Relaxed crystal structures

SbBr3 (R-3), relaxed in r2SCAN+rVV10:
{"group": "R-3", "cell": {"a": 7.145, "c": 19.111}, "sites": [["Sb", "6c", 0, 0, 0.1777], ["Br", "18f", 0.3638, 0.343, 0.081]]}

Bi4Sb3Br21 (R-3), relaxed in r2SCAN+rVV10:
{"group": "R-3", "cell": {"a": 18.783, "c": 19.032}, "sites": [["Bi", "6c", 0, 0, 0.1687], ["Bi", "18f", 0.713, 0.1416, 0.1684], ["Sb", "18f", 0.2804, 0.8529, 0.1711], ["Br", "18f", 0.1436, 0.0931, 0.0805], ["Br", "18f", 0.4355, 0.9515, 0.0815], ["Br", "18f", 0.7153, 0.8088, 0.0803], ["Br", "18f", 0.0048, 0.6621, 0.0804], ["Br", "18f", 0.292, 0.5222, 0.0821], ["Br", "18f", 0.5711, 0.3777, 0.0785], ["Br", "18f", 0.8574, 0.2359, 0.0799]]}

Bi4Sb3Br21 (R3), relaxed in r2SCAN+rVV10:
{"group": "R3", "cell": {"a": 18.264, "c": 19.508}, "sites": [["Bi", "3a", 0, 0, 0.013], ["Bi", "3a", 0, 0, 0.5083], ["Bi", "9b", 0.7122, 0.1412, 0.0083], ["Bi", "9b", 0.2887, 0.8582, 0.5098], ["Sb", "9b", 0.2887, 0.8605, 0.0119], ["Sb", "9b", 0.7089, 0.1404, 0.5123], ["Br", "9b", 0.1474, 0.0862, 0.0869], ["Br", "9b", 0.4291, 0.9444, 0.0826], ["Br", "9b", 0.7096, 0.7973, 0.0807], ["Br", "9b", 0.0027, 0.6583, 0.084], ["Br", "9b", 0.2838, 0.5157, 0.085], ["Br", "9b", 0.5776, 0.3794, 0.085], ["Br", "9b", 0.8601, 0.2337, 0.0851], ["Br", "9b", 0.857, 0.8963, 0.5838], ["Br", "9b", 0.5751, 0.0401, 0.5815], ["Br", "9b", 0.2898, 0.187, 0.5829], ["Br", "9b", -0.0032, 0.3251, 0.5847], ["Br", "9b", 0.7253, 0.4708, 0.5846], ["Br", "9b", 0.4275, 0.6094, 0.5852], ["Br", "9b", 0.1428, 0.7557, 0.5865]]}

Bi4Sb3Cl21 (R3), relaxed in r2SCAN+rVV10:
{"group": "R3", "cell": {"a": 17.384, "c": 18.686}, "sites": [["Bi", "3a", 0, 0, 0.015], ["Bi", "3a", 0, 0, 0.507], ["Bi", "9b", 0.7112, 0.1419, 0.0072], ["Bi", "9b", 0.2885, 0.8591, 0.5092], ["Sb", "9b", 0.2887, 0.857, 0.0085], ["Sb", "9b", 0.7063, 0.1388, 0.5102], ["Cl", "9b", 0.1436, 0.0742, 0.0895], ["Cl", "9b", 0.4247, 0.9406, 0.0783], ["Cl", "9b", 0.7033, 0.7913, 0.0746], ["Cl", "9b", -0.0006, 0.6528, 0.0822], ["Cl", "9b", 0.2788, 0.5106, 0.0871], ["Cl", "9b", 0.5758, 0.3785, 0.0843], ["Cl", "9b", 0.8558, 0.2321, 0.0833], ["Cl", "9b", 0.8606, 0.8973, 0.5826], ["Cl", "9b", 0.5773, 0.0345, 0.5756], ["Cl", "9b", 0.2961, 0.1914, 0.5798], ["Cl", "9b", 0.9973, 0.3261, 0.5822], ["Cl", "9b", 0.7391, 0.47, 0.5876], ["Cl", "9b", 0.4311, 0.6124, 0.5831], ["Cl", "9b", 0.1479, 0.7593, 0.5885]]}

Bi3Sb2Br15 (Cmc21), relaxed in r2SCAN+rVV10:
{"group": "Cmc2_1", "cell": {"a": 20.377, "b": 12.856, "c": 9.622}, "sites": [["Bi", "4a", 0, 0.2295, 0.268], ["Sb", "8b", 0.1995, 0.2242, 0.2787], ["Bi", "8b", 0.4, 0.2264, 0.27], ["Br", "4a", 0, 0.5769, 0.2014], ["Br", "8b", 0.2025, 0.5797, 0.2063], ["Br", "8b", 0.3991, 0.5802, 0.2046], ["Br", "4a", 0, 0.1428, 0.522], ["Br", "8b", 0.1991, 0.1395, 0.5186], ["Br", "8b", 0.4009, 0.1402, 0.522], ["Br", "4a", 0, 0.1382, 0.8851], ["Br", "8b", 0.202, 0.1413, 0.8829], ["Br", "8b", 0.398, 0.1401, 0.8867]]}

Bi3Sb2Cl15 (Cc), relaxed in r2SCAN+rVV10:
{"group": "Cc", "cell": {"a": 19.86, "b": 11.922, "c": 8.898, "beta": 89.91}, "sites": [["Bi", "4a", 0.005, 0.2325, 0.268], ["Sb", "4a", 0.2039, 0.2259, 0.2863], ["Sb", "4a", 0.8046, 0.2262, 0.2869], ["Bi", "4a", 0.4043, 0.2292, 0.2728], ["Bi", "4a", 0.6039, 0.2282, 0.2727], ["Cl", "4a", -0.0026, 0.5769, 0.2173], ["Cl", "4a", 0.199, 0.5785, 0.2237], ["Cl", "4a", 0.7947, 0.5812, 0.2246], ["Cl", "4a", 0.3964, 0.582, 0.2217], ["Cl", "4a", 0.5968, 0.5789, 0.2205], ["Cl", "4a", -0.0024, 0.1455, 0.5329], ["Cl", "4a", 0.1965, 0.1382, 0.5291], ["Cl", "4a", 0.7996, 0.138, 0.5294], ["Cl", "4a", 0.3995, 0.1411, 0.5323], ["Cl", "4a", 0.5956, 0.1409, 0.5333], ["Cl", "4a", -0.0028, 0.1412, 0.9037], ["Cl", "4a", 0.199, 0.1449, 0.9015], ["Cl", "4a", 0.7941, 0.1461, 0.9004], ["Cl", "4a", 0.3935, 0.144, 0.9049], ["Cl", "4a", 0.5993, 0.143, 0.9058]]}

Bi3Sb2Br5F10 (C2/m), relaxed in r2SCAN+rVV10:
{"group": "C2/m", "cell": {"a": 7.4, "b": 20.277, "c": 10.574, "beta": 90.32}, "sites": [["Bi", "4i", 0.2104, 0, 0.2017], ["Bi", "8j", 0.2037, 0.2117, 0.1723], ["Sb", "8j", 0.226, 0.4071, 0.1438], ["Br", "4i", 0.1351, 0, 0.6511], ["Br", "8j", 0.1526, 0.2053, 0.6458], ["Br", "8j", 0.1854, 0.4, 0.6408], ["F", "4i", 0.1822, 0, 0.9351], ["F", "4i", 0.4915, 0, 0.8466], ["F", "8j", 0.0002, 0.2998, 0.8561], ["F", "8j", 0.0048, 0.0998, 0.8684], ["F", "8j", 0.1822, 0.2003, 0.9415], ["F", "8j", 0.1819, 0.4028, 0.9555]]}

Bi3Sb2I5F10 (P-1), relaxed in r2SCAN+D4:
{"group": "P-1", "cell": {"a": 7.323, "b": 11.472, "c": 11.433, "alpha": 89.77, "beta": 89.71, "gamma": 109.41}, "sites": [["Bi", "2i", 0.1484, -0.0264, 0.1826], ["Bi", "2i", 0.3585, 0.3718, 0.1753], ["Bi", "2i", 0.9588, 0.5622, 0.1504], ["Sb", "2i", 0.5765, 0.7511, 0.133], ["Sb", "2i", 0.766, 0.1493, 0.1299], ["I", "2i", 0.1582, 0.0013, 0.652], ["I", "2i", 0.3662, 0.4102, 0.6572], ["I", "2i", 0.9494, 0.5882, 0.6529], ["I", "2i", 0.5802, 0.8016, 0.6518], ["I", "2i", 0.7717, 0.1953, 0.6518], ["F", "2i", 0.1611, 0.9881, 0.9417], ["F", "2i", 0.4953, -0.0151, 0.8747], ["F", "2i", 0.3027, 0.5948, 0.8668], ["F", "2i", 0.6879, 0.3909, 0.8745], ["F", "2i", 0.1034, 0.1977, 0.8699], ["F", "2i", 0.901, 0.7964, 0.8652], ["F", "2i", 0.3584, 0.3898, 0.9422], ["F", "2i", 0.9583, 0.5849, 0.946], ["F", "2i", 0.5699, 0.7829, 0.9575], ["F", "2i", 0.7649, 0.1863, 0.9563]]}

Bi3Sb2I2F13 (Cc), relaxed in r2SCAN+D4:
{"group": "Cc", "cell": {"a": 43.952, "b": 4.334, "c": 7.247, "beta": 92.65}, "sites": [["Bi", "4a", 0, 0.8235, 0.355], ["Bi", "4a", 0.0811, 0.6826, 0.5789], ["Bi", "4a", 0.9189, 0.6827, 0.5335], ["Sb", "4a", 0.1616, 0.8579, 0.2916], ["Sb", "4a", 0.8384, 0.8576, 0.2013], ["I", "4a", 0.2111, 0.2493, 0.2047], ["I", "4a", 0.7889, 0.2476, 0.0863], ["F", "4a", 0, 0.3262, 0.4633], ["F", "4a", 0.0295, 0.1558, 0.1191], ["F", "4a", 0.9704, 0.1559, 0.1025], ["F", "4a", 0.0513, 0.3441, 0.8202], ["F", "4a", 0.9486, 0.3442, 0.7914], ["F", "4a", 0.0808, 0.184, 0.4771], ["F", "4a", 0.9192, 0.1841, 0.4318], ["F", "4a", 0.1095, 0.31, 0.8337], ["F", "4a", 0.8905, 0.3099, 0.7723], ["F", "4a", 0.1341, 0.1922, 0.1874], ["F", "4a", 0.8659, 0.1922, 0.1124], ["F", "4a", 0.1551, 0.2593, 0.5235], ["F", "4a", 0.8449, 0.2596, 0.4368]]}

Bi3Sb2Br2F13 (Cc), relaxed in r2SCAN+rVV10:
{"group": "Cc", "cell": {"a": 42.272, "b": 4.309, "c": 7.086, "beta": 92.84}, "sites": [["Bi", "4a", 0, 0.8232, 0.355], ["Bi", "4a", 0.0842, 0.6795, 0.6009], ["Bi", "4a", 0.9158, 0.6796, 0.5511], ["Sb", "4a", 0.1683, 0.8671, 0.3142], ["Sb", "4a", 0.8316, 0.8674, 0.2148], ["Br", "4a", 0.2148, 0.2224, 0.219], ["Br", "4a", 0.7851, 0.2196, 0.0914], ["F", "4a", 0, 0.3211, 0.4766], ["F", "4a", 0.0306, 0.1577, 0.1335], ["F", "4a", 0.9694, 0.1577, 0.1153], ["F", "4a", 0.0534, 0.3439, 0.8282], ["F", "4a", 0.9466, 0.3439, 0.7967], ["F", "4a", 0.0839, 0.1867, 0.4863], ["F", "4a", 0.9161, 0.1868, 0.4367], ["F", "4a", 0.1137, 0.311, 0.8442], ["F", "4a", 0.8864, 0.3109, 0.777], ["F", "4a", 0.1395, 0.1919, 0.1981], ["F", "4a", 0.8605, 0.1921, 0.1154], ["F", "4a", 0.1627, 0.256, 0.5333], ["F", "4a", 0.8373, 0.2558, 0.4368]]}

Bi3Sb2Br2F13 (Cc), relaxed in r2SCAN+D4:
{"group": "Cc", "cell": {"a": 42.605, "b": 4.327, "c": 7.161, "beta": 92.9}, "sites": [["Bi", "4a", 0, 0.8231, 0.355], ["Bi", "4a", 0.0839, 0.682, 0.5875], ["Bi", "4a", 0.9161, 0.682, 0.5368], ["Sb", "4a", 0.168, 0.8725, 0.3052], ["Sb", "4a", 0.8319, 0.8725, 0.2037], ["Br", "4a", 0.2143, 0.2212, 0.2126], ["Br", "4a", 0.7856, 0.2185, 0.0829], ["F", "4a", 0, 0.3241, 0.4682], ["F", "4a", 0.0305, 0.1562, 0.1249], ["F", "4a", 0.9695, 0.1562, 0.1065], ["F", "4a", 0.0531, 0.344, 0.8241], ["F", "4a", 0.9469, 0.3441, 0.792], ["F", "4a", 0.0836, 0.1855, 0.4819], ["F", "4a", 0.9164, 0.1855, 0.4313], ["F", "4a", 0.1133, 0.3104, 0.8405], ["F", "4a", 0.8868, 0.3103, 0.7721], ["F", "4a", 0.1392, 0.193, 0.1926], ["F", "4a", 0.8608, 0.193, 0.1084], ["F", "4a", 0.1628, 0.2508, 0.5265], ["F", "4a", 0.8372, 0.2507, 0.428]]}
